Relaxed crystal structures

InGa3 (I-42d), relaxed in r2SCAN+rVV10:
{"group": "I-42d", "cell": {"a": 4.072, "c": 19.57}, "sites": [["Ga", "8d", 0.2292, 0.25, 0.125], ["Ga", "4a", 0, 0, 0], ["In", "4b", 0, 0, 0.5]]}

MgGa3 (I-42d), relaxed in r2SCAN+rVV10:
{"group": "I-42d", "cell": {"a": 4.037, "c": 18.754}, "sites": [["Ga", "8d", 0.2445, 0.25, 0.125], ["Ga", "4a", 0, 0, 0], ["Mg", "4b", 0, 0, 0.5]]}

KGaO2 (I-42d), relaxed in r2SCAN+rVV10:
{"group": "I-42d", "cell": {"a": 5.641, "c": 7.436}, "sites": [["O", "8d", 0.1314, 0.25, 0.125], ["Ga", "4a", 0, 0, 0], ["K", "4b", 0, 0, 0.5]]}

GaSn3 (I-42d), relaxed in r2SCAN+rVV10:
{"group": "I-42d", "cell": {"a": 4.308, "c": 21.947}, "sites": [["Sn", "8d", 0.2425, 0.25, 0.125], ["Ga", "4a", 0, 0, 0], ["Sn", "4b", 0, 0, 0.5]]}
